Relaxed point defects in Cd2Si2SbAs3 (C2)

Each is one defect in a periodic cell, named by the atoms that it adds and removes. Nearby atoms may have rearranged, and its site needn't be the most stable one. Unless it was free, the lattice is the bulk crystal's, which may come from another functional.

Sb in place of one Cd atom (As18Cd11Sb7Si12, charge +2, atomic moments summing to 0.5 μB), loosely relaxed in r2SCAN+rVV10:
48
Lattice="3.5107 -8.9583 5.3421 3.5107 8.9583 5.3421 -5.5552 0 10.7277" pbc="T T T"
As 1.279 -1.795 3.711
As 1.173 4.418 3.75
Sb -0.568 0.004 4.712
Sb 3.439 1.205 5.31
Sb 3.49 -4.814 5.358
Cd 1.489 3.059 5.988
Cd 1.523 -3.028 6.107
As -0.447 1.529 7.07
Si 4.031 5.707 7.332
Si 4.057 -0.126 7.415
Si 4.096 -6.148 7.452
As 2.117 -7.387 8.001
As 2.121 -1.344 8
As 2.106 4.566 8.033
Si 0.192 -0.17 8.645
Si 0.215 5.85 8.556
Si 0.153 -6.177 8.676
As 4.65 1.396 9.134
As -1.592 -1.607 9.17
As -1.597 4.463 9.212
Cd 2.724 -2.968 9.965
Cd -3.54 -0.023 10.02
Cd 2.708 2.965 10.019
Sb 0.749 -4.764 10.714
Sb 0.702 1.199 10.732
Sb 0.764 7.219 10.705
Cd 4.998 -0.051 11.328
Cd -1.297 -3.032 11.401
Cd -1.287 2.991 11.402
As 3.056 -1.593 12.219
As -3.212 1.363 12.263
As 3.109 4.317 12.27
Si 1.253 -0.19 12.801
Si 1.364 5.809 12.821
Si 1.21 -6.026 12.878
As -0.638 4.66 13.314
As -0.656 -7.32 13.44
As -0.673 -1.428 13.378
Si -2.575 -0.172 13.941
Si -2.577 5.848 13.932
Si -2.621 -6.146 13.97
As 1.855 1.358 14.498
Cd -0.103 2.975 15.268
Cd -0.083 -2.961 15.423
Sb -2.042 7.162 16.044
Cd 2.261 0.085 16.772
As 0.319 -1.544 17.604
As 0.286 4.297 17.562

Cd in place of one As atom (As17Cd13Sb6Si12, charge -1), relaxed in r2SCAN+rVV10:
48
Lattice="3.5107 -8.9583 5.3421 3.5107 8.9583 5.3421 -5.5552 0 10.7277" pbc="T T T"
Cd 1.306 4.35 3.501
As 1.189 -1.577 3.761
Cd -0.771 0.003 4.633
Sb 3.486 -4.834 5.307
Sb 3.183 1.36 5.322
Cd 1.62 -2.903 6.035
Cd 1.125 3.399 6.058
As -0.336 -4.541 6.857
As -0.389 1.349 6.915
Si 3.929 -6.324 7.319
Si 4.019 -0.089 7.342
Si 4.044 5.837 7.412
As 1.983 -7.507 7.916
As 2.142 4.657 8.131
As 2.29 -1.492 8.165
Si 0.175 -6.133 8.541
Si 0.303 -0.228 8.608
Si 0.192 5.868 8.672
As 4.668 1.416 9.053
As -1.598 4.381 9.12
As -1.493 -1.653 9.152
Cd -3.405 -0.045 9.98
Cd 2.75 2.955 10.033
Cd 2.843 -3.287 10.288
Sb 0.605 -4.843 10.711
Sb 0.706 1.188 10.698
Sb 0.715 7.234 10.756
Cd 4.927 -0.096 11.233
Cd -1.276 3.053 11.396
Cd -1.311 -2.947 11.477
As -3.193 1.369 12.171
As 3.012 -1.601 12.296
Si 1.287 -6.182 12.797
Si 1.233 -0.153 12.805
Si 1.371 5.807 12.776
As -0.617 4.713 13.326
As -0.652 -7.344 13.416
As -0.679 -1.35 13.467
Si -2.608 -6.094 13.898
Si -2.621 -0.085 13.936
Si -2.489 6.048 13.854
As 1.798 1.501 14.407
Cd -0.252 2.991 15.295
Cd -0.04 -3.024 15.432
Sb -1.966 7.261 16.049
Cd 2.292 0.214 16.633
As 0.369 -1.378 17.478
As 0.243 4.37 17.529

Cd in place of one As atom (As17Cd13Sb6Si12, charge -3), relaxed in r2SCAN+rVV10:
48
Lattice="3.5107 -8.9583 5.3421 3.5107 8.9583 5.3421 -5.5552 0 10.7277" pbc="T T T"
Cd 1.318 4.319 3.539
As 1.203 -1.586 3.827
Cd -0.727 0.067 4.682
Sb 3.487 -4.883 5.341
Sb 3.176 1.24 5.396
Cd 1.208 3.37 6.03
Cd 1.662 -2.927 6.117
As -0.296 -4.598 6.856
As -0.46 1.461 6.939
Si 4.068 -0.249 7.347
Si 3.96 -6.337 7.374
Si 4.041 5.842 7.475
As 1.987 -7.516 7.926
As 2.246 -1.489 8.231
As 2.135 4.647 8.155
Si 0.284 -0.148 8.538
Si 0.185 -6.141 8.592
Si 0.19 5.863 8.716
As 4.663 1.337 9.032
As -1.461 -1.642 9.13
As -1.6 4.386 9.188
Cd -3.397 -0.055 9.913
Cd 2.753 2.896 10.025
Cd 2.996 -3.214 10.197
Sb 0.673 -4.733 10.683
Sb 0.687 1.171 10.721
Sb 0.786 7.225 10.781
Cd 4.925 -0.137 11.246
Cd -1.341 -2.985 11.44
Cd -1.27 3.044 11.491
As -3.204 1.318 12.149
As 3.001 -1.63 12.33
Si 1.236 -6.088 12.783
Si 1.237 -0.17 12.835
Si 1.436 5.777 12.789
As -0.668 -7.317 13.384
As -0.537 4.688 13.405
As -0.687 -1.395 13.456
Si -2.642 -6.131 13.918
Si -2.609 -0.109 13.943
Si -2.455 5.938 13.927
As 1.787 1.494 14.451
Cd -0.324 2.938 15.373
Cd -0.055 -3.031 15.469
Sb -1.94 7.236 16.086
Cd 2.307 0.154 16.647
As 0.46 -1.482 17.555
As 0.207 4.358 17.573

Cd in place of one As atom (As17Cd13Sb6Si12, charge -2, atomic moments summing to 0.4 μB), relaxed in r2SCAN+rVV10:
48
Lattice="3.5107 -8.9583 5.3421 3.5107 8.9583 5.3421 -5.5552 0 10.7277" pbc="T T T"
Cd 1.297 4.357 3.513
As 1.194 -1.574 3.782
Cd -0.756 0.036 4.643
Sb 3.483 -4.854 5.318
Sb 3.178 1.319 5.354
Cd 1.152 3.387 6.029
Cd 1.643 -2.901 6.066
As -0.316 -4.558 6.845
As -0.434 1.409 6.913
Si 3.948 -6.321 7.343
Si 4.042 -0.156 7.332
Si 4.034 5.848 7.43
As 1.984 -7.502 7.911
As 2.132 4.656 8.127
As 2.264 -1.477 8.189
Si 0.178 -6.129 8.554
Si 0.29 -0.176 8.562
Si 0.185 5.872 8.675
As 4.659 1.39 9.031
As -1.48 -1.637 9.126
As -1.605 4.389 9.14
Cd -3.408 -0.05 9.942
Cd 2.746 2.938 10.019
Cd 2.895 -3.259 10.225
Sb 0.617 -4.787 10.692
Sb 0.691 1.191 10.7
Sb 0.742 7.233 10.754
Cd 4.915 -0.1 11.229
Cd -1.28 3.061 11.433
Cd -1.33 -2.941 11.451
As -3.201 1.35 12.148
As 2.999 -1.612 12.292
Si 1.252 -6.134 12.78
Si 1.233 -0.154 12.808
Si 1.4 5.799 12.77
As -0.668 -7.328 13.397
As -0.579 4.71 13.357
As -0.685 -1.358 13.459
Si -2.629 -6.101 13.899
Si -2.618 -0.082 13.935
Si -2.477 6 13.878
As 1.793 1.504 14.415
Cd -0.281 2.974 15.323
Cd -0.052 -3.025 15.441
Sb -1.967 7.258 16.055
Cd 2.293 0.195 16.63
As 0.411 -1.423 17.505
As 0.226 4.38 17.541

Cd in place of one Sb atom (As18Cd13Sb5Si12, charge -3), relaxed in r2SCAN+rVV10:
48
Lattice="3.5107 -8.9583 5.3421 3.5107 8.9583 5.3421 -5.5552 0 10.7277" pbc="T T T"
As 1.155 -1.564 3.732
As 1.136 4.338 3.895
Cd -0.846 -0.128 4.802
Sb 3.482 7.149 5.342
Cd 3.395 -5.114 5.375
Sb 3.477 1.087 5.354
Cd 1.896 -2.981 5.863
Cd 1.574 2.961 6.105
As -0.44 1.405 6.947
As -0.241 -4.476 6.964
Si 4.07 5.779 7.429
Si 3.99 -6.128 7.503
Si 3.992 -0.215 7.504
As 2.027 -1.416 8.012
As 2.147 4.58 8.079
As 2.135 -7.458 8.163
Si 0.224 -6.158 8.591
Si 0.13 5.737 8.552
Si 0.163 -0.137 8.65
As 4.666 1.417 9.059
As -1.678 -1.536 9.182
Cd 2.697 -2.99 10.03
Cd -3.635 0.102 10.093
Cd 2.865 3.059 10.122
Sb 0.698 -4.815 10.718
Sb 0.733 1.285 10.718
Sb 0.687 7.013 10.726
Cd 5.047 0.097 11.348
Cd -1.369 3.067 11.307
Cd -1.288 -2.972 11.399
As 3.095 -1.553 12.248
As -3.217 1.449 12.351
Si 1.211 -6.165 12.83
Si 1.256 -0.148 12.788
Si 1.287 5.736 12.89
As -0.708 -7.442 13.284
As -0.612 -1.421 13.432
As -0.722 4.58 13.373
Si -2.569 -6.116 13.927
Si -2.568 -0.188 13.91
Si -2.658 5.776 13.98
As 1.675 -4.487 14.462
As 1.877 1.407 14.478
Cd -0.151 2.938 15.33
Cd -0.53 -3.079 15.534
Cd 2.225 -0.111 16.652
As 0.28 4.339 17.529
As 0.241 -1.617 17.64

Cd in place of one Si atom (As18Cd13Sb6Si11, charge -2), relaxed in r2SCAN+rVV10:
48
Lattice="3.5107 -8.9583 5.3421 3.5107 8.9583 5.3421 -5.5552 0 10.7277" pbc="T T T"
As 1.149 -1.523 3.731
As 1.233 4.549 3.942
Cd -0.849 0.035 4.632
Sb 3.42 -4.778 5.235
Sb 3.384 1.136 5.302
Cd 1.488 -2.968 5.936
Cd 1.523 3.078 6.081
As -0.411 1.402 6.898
Si 4.043 -0.156 7.395
Si 4.056 5.863 7.412
Cd 4.072 -6.155 7.509
As 1.889 -7.425 8.024
As 2.122 -1.404 7.977
As 2.17 4.621 8.097
Si 0.23 -0.151 8.59
Si 0.068 -6.216 8.665
Si 0.187 5.781 8.657
As 4.733 1.383 9.068
As -1.565 -1.579 9.158
As -1.566 4.302 9.209
Cd 2.731 -2.944 10.013
Cd -3.424 0.082 10.042
Cd 2.907 3.035 10.062
Sb 0.751 -4.801 10.692
Sb 0.927 1.154 10.69
Sb 0.721 7.168 10.741
Cd -1.253 -3.02 11.392
Cd 4.93 -0.026 11.368
Cd -1.075 2.914 11.443
As 3.035 -1.66 12.309
As -2.974 1.328 12.261
As 3.072 4.385 12.342
Si 1.29 -6.138 12.804
Si 1.266 -0.202 12.832
Si 1.274 5.822 12.833
As -0.655 -7.336 13.364
As -0.593 -1.492 13.421
As -0.703 4.682 13.373
Si -2.59 -6.069 13.874
Si -2.508 -0.225 13.887
Si -2.59 5.936 14.066
As 1.712 1.401 14.528
Cd -0.274 2.99 15.31
Cd -0.052 -3.101 15.414
Sb -1.97 7.32 16.099
Cd 2.206 0.009 16.731
As 0.238 4.383 17.499
As 0.284 -1.601 17.609

Cd in place of one Si atom (As18Cd13Sb6Si11, charge -1, atomic moments summing to 0.5 μB), relaxed in r2SCAN+rVV10:
48
Lattice="3.5107 -8.9583 5.3421 3.5107 8.9583 5.3421 -5.5552 0 10.7277" pbc="T T T"
As 1.174 -1.541 3.735
As 1.226 4.572 3.943
Cd -0.813 0.058 4.599
Sb 3.357 -4.729 5.229
Sb 3.397 1.161 5.302
Cd 1.409 -2.939 5.997
Cd 1.501 3.071 6.08
As -0.422 1.392 6.897
Si 4.045 -0.152 7.389
Si 4.056 5.85 7.413
Cd 4.13 -6.135 7.522
As 1.913 -7.399 7.961
As 2.129 -1.394 7.992
As 2.152 4.626 8.087
Si 0.222 -0.158 8.592
Si 0.08 -6.213 8.654
Si 0.178 5.794 8.664
As 4.703 1.373 9.083
As -1.553 -1.609 9.16
As -1.578 4.304 9.212
Cd 2.72 -2.94 10.031
Cd -3.411 0.045 10.011
Cd 2.87 3.033 10.046
Sb 0.753 -4.807 10.688
Sb 0.903 1.149 10.695
Sb 0.744 7.19 10.734
Cd -1.25 -3.031 11.399
Cd 4.935 -0.054 11.351
Cd -1.083 2.923 11.437
As -2.979 1.294 12.226
As 3.038 -1.65 12.311
As 3.044 4.368 12.323
Si 1.288 -6.139 12.802
Si 1.273 -0.196 12.839
Si 1.264 5.82 12.823
As -0.656 -7.334 13.383
As -0.585 -1.495 13.421
As -0.706 4.67 13.377
Si -2.607 -6.098 13.888
Si -2.49 -0.218 13.902
Si -2.58 5.936 14.063
As 1.742 1.391 14.538
Cd -0.23 2.995 15.317
Cd -0.04 -3.094 15.426
Sb -1.96 7.312 16.095
Cd 2.219 0.008 16.747
As 0.247 4.378 17.523
As 0.29 -1.601 17.61

Si in place of one Cd atom (As18Cd11Sb6Si13, charge +2), relaxed in r2SCAN+rVV10:
48
Lattice="3.5107 -8.9583 5.3421 3.5107 8.9583 5.3421 -5.5552 0 10.7277" pbc="T T T"
As 1.201 4.402 3.793
As 1.053 -1.482 3.901
Si -0.808 -0.039 4.652
Sb 3.474 -4.83 5.406
Cd 1.564 3.017 6.005
Cd 1.511 -3.001 6.085
As -0.398 1.306 6.727
Si 4.108 -0.16 7.434
Si 4.095 -6.168 7.509
Si 3.968 5.849 7.464
As 2.181 -1.387 8.012
As 2.084 4.585 8.044
As 2.163 -7.472 8.154
Si 0.226 -0.208 8.539
Si 0.177 5.84 8.548
Si 0.156 -6.201 8.656
As -1.575 -1.596 9.122
As -1.566 4.326 9.108
As 4.703 1.369 9.158
Cd 2.733 -3.004 9.992
Cd -3.523 0.002 10.02
Cd 2.72 2.925 9.986
Sb 0.686 -4.747 10.675
Sb 0.672 1.187 10.656
Sb 0.78 7.247 10.67
Cd -1.324 -2.966 11.398
Cd 5.008 -0.038 11.399
Cd -1.276 3.001 11.402
As 3.02 -1.583 12.221
As 3.125 4.293 12.23
As -3.197 1.384 12.284
Si 1.27 -6.151 12.709
Si 1.195 -0.175 12.78
Si 1.384 5.807 12.784
As -0.61 4.661 13.312
As -0.645 -7.333 13.398
As -0.73 -1.416 13.418
Si -2.596 -6.126 13.996
Si -2.595 -0.086 14.03
Si -2.555 5.836 13.956
As 1.827 1.381 14.479
Cd -0.051 -3.07 15.37
Cd -0.016 3.115 15.361
Sb -1.967 1.258 16.101
Sb -2.027 7.187 16.068
Cd 2.218 0.061 16.746
As 0.333 -1.613 17.583
As 0.25 4.443 17.704

Sb in place of one Si atom (As36Cd24Sb13Si23, charge +1), relaxed in r2SCAN+rVV10:
96
Lattice="-12.5767 5.9722 0.0436 0.7332 8.9583 10.7059 -0.7332 8.9583 -10.7059" pbc="T T T"
As -2.315 10.418 -8.006
As -8.385 13.515 -7.991
Si -4.134 11.79 -7.416
Si -10.3 14.736 -7.396
As -5.899 10.327 -6.878
As -12.143 13.354 -6.888
Cd -1.495 8.93 -5.986
Cd -7.813 11.93 -5.984
Sb -3.506 13.153 -5.356
Sb -3.528 7.176 -5.344
Sb -9.829 10.164 -5.316
Sb -9.777 16.14 -5.335
Cd -5.515 14.934 -4.655
Cd -5.521 8.959 -4.627
Cd -11.817 11.965 -4.633
Cd -11.758 17.885 -4.525
As -1.186 4.383 -3.839
As -7.463 7.372 -3.76
As -1.171 10.361 -3.784
As -7.454 13.347 -3.769
Si -2.982 5.815 -3.261
Si -2.97 11.809 -3.253
Si -9.265 8.809 -3.231
Si -9.249 14.791 -3.234
As -4.909 4.596 -2.667
As -4.903 10.584 -2.667
As -11.184 13.571 -2.659
As -4.902 16.538 -2.671
As -11.188 7.579 -2.624
As -11.17 19.549 -2.601
Si -0.566 2.823 -2.167
Si -6.833 5.827 -2.076
Si -0.541 8.812 -2.097
Si -6.83 11.813 -2.075
Si -0.544 14.79 -2.099
Si -6.832 17.762 -2.082
As -2.351 7.376 -1.58
As -2.336 13.344 -1.557
As -8.622 10.359 -1.547
As -8.632 16.331 -1.539
Cd -4.314 2.989 -0.688
Cd -10.563 5.921 -0.696
Cd -4.275 8.987 -0.687
Cd -10.512 11.986 -0.681
Cd -4.289 14.924 -0.7
Cd -10.561 17.917 -0.638
Sb -0.1 4.35 -0.179
Sb -6.255 7.168 0.016
Sb -0.007 10.175 -0.006
Sb -6.299 13.165 0.021
Sb -0.007 16.143 -0.001
Sb -6.296 19.113 0.015
Cd -2.074 17.861 0.605
Cd -2.121 6.04 0.718
Cd -8.175 9.039 0.695
Cd -2.011 11.957 0.691
Cd -8.307 14.943 0.707
Cd -8.297 20.887 0.722
As -10.013 7.28 1.533
As -3.978 4.359 1.573
As -3.945 10.359 1.566
As -10.242 13.342 1.583
As -3.988 16.3 1.566
As -10.241 19.311 1.603
Si -5.752 5.821 2.123
Sb -12.039 8.818 2.125
Si -5.728 11.814 2.11
Si -12.036 14.789 2.126
Si -5.767 17.759 2.109
Si -12.036 20.757 2.133
As -1.396 7.6 2.678
As -7.654 10.598 2.723
As -1.396 13.571 2.664
As -7.696 16.538 2.698
Si -3.331 8.821 3.263
Si -9.551 11.87 3.299
Si -3.326 14.785 3.262
Si -9.621 17.768 3.293
As -5.117 7.367 3.806
As -5.111 13.341 3.816
As -11.414 16.321 3.829
As -11.318 10.486 4.018
Cd -0.786 11.942 4.621
Cd -0.813 6.031 4.68
Cd -7.043 8.966 4.685
Cd -7.029 14.96 4.681
Sb -2.785 10.174 5.353
Sb -9.043 13.197 5.415
Cd -4.791 11.945 6.059
Cd -11.085 14.951 6.084
As -0.439 7.384 6.924
As -6.722 10.344 6.933
Si -2.25 8.814 7.442
Si -8.507 11.792 7.479
As -1.636 10.371 9.125
As -7.871 13.319 9.176

Si in place of one Sb atom (As36Cd24Sb11Si25, charge -1), relaxed in r2SCAN+rVV10:
96
Lattice="-12.5767 5.9722 0.0436 0.7332 8.9583 10.7059 -0.7332 8.9583 -10.7059" pbc="T T T"
As -2.103 10.601 -8.045
As -8.411 13.56 -8.004
Si -4.055 11.792 -7.454
Si -10.352 14.794 -7.43
As -5.853 10.347 -6.894
As -12.131 13.331 -6.867
Cd -1.498 8.981 -6.07
Cd -7.802 11.942 -6.023
Sb -3.497 7.187 -5.334
Sb -9.809 10.163 -5.314
Sb -3.502 13.149 -5.349
Sb -9.814 16.128 -5.313
Cd -11.831 17.928 -4.681
Cd -5.52 8.954 -4.638
Cd -11.821 11.952 -4.59
Cd -5.509 14.928 -4.642
As -7.462 7.356 -3.767
As -1.171 10.343 -3.791
As -7.455 13.334 -3.765
As -1.155 4.368 -3.721
Si -2.947 5.829 -3.233
Si -9.257 8.805 -3.211
Si -2.97 11.789 -3.25
Si -9.268 14.762 -3.215
As -4.885 4.592 -2.653
As -4.89 16.547 -2.661
As -11.193 19.516 -2.665
As -11.206 7.614 -2.615
As -4.901 10.559 -2.648
As -11.177 13.522 -2.581
Si -6.824 5.815 -2.074
Si -0.538 8.797 -2.095
Si -6.844 11.784 -2.068
Si -0.54 14.779 -2.098
Si -6.828 17.769 -2.072
Si -0.502 2.915 -1.931
As -2.31 7.339 -1.511
As -8.673 10.38 -1.537
As -2.335 13.331 -1.548
As -8.623 16.319 -1.531
Cd -4.248 2.993 -0.654
Cd -10.56 5.99 -0.661
Cd -4.258 8.932 -0.677
Cd -4.278 14.932 -0.677
Cd -10.576 17.914 -0.669
Cd -10.806 11.764 -0.602
Si -0.002 4.103 0
Sb -6.3 7.186 0.022
Sb 0 10.168 0
Sb -6.289 13.153 0.023
Sb 0 16.142 -0.002
Sb -6.28 19.131 0.022
Cd -1.775 5.793 0.649
Cd -8.329 8.967 0.696
Cd -1.999 11.943 0.714
Cd -8.321 14.909 0.719
Cd -2.014 17.937 0.705
Cd -8.296 20.908 0.722
As -3.907 4.406 1.58
As -10.264 7.375 1.586
As -3.948 10.342 1.573
As -10.263 13.309 1.554
As -3.943 16.317 1.579
As -10.238 19.302 1.59
Si -12.075 8.884 1.973
Si -5.734 5.818 2.108
Si -5.747 11.788 2.117
Si -12.036 14.769 2.136
Si -5.747 17.76 2.116
Si -12.032 20.753 2.138
As -1.395 7.55 2.626
As -7.686 10.566 2.698
As -1.379 13.545 2.708
As -7.682 16.529 2.697
Si -3.306 8.79 3.256
Si -9.628 11.8 3.274
Si -3.317 14.779 3.281
Si -9.61 17.764 3.293
As -5.117 7.363 3.809
As -11.422 10.34 3.762
As -5.115 13.33 3.82
As -11.406 16.318 3.834
Cd -0.757 5.977 4.635
Cd -7.071 8.947 4.677
Cd -0.746 11.956 4.723
Cd -7.063 14.925 4.688
Sb -2.76 10.154 5.355
Sb -9.085 13.156 5.377
Cd -4.763 11.936 6.07
Cd -11.076 14.957 6.114
As -0.439 7.356 6.909
As -6.722 10.344 6.928
Si -2.217 8.822 7.47
Si -8.522 11.792 7.466
As -1.577 10.364 9.163
As -7.897 13.332 9.168
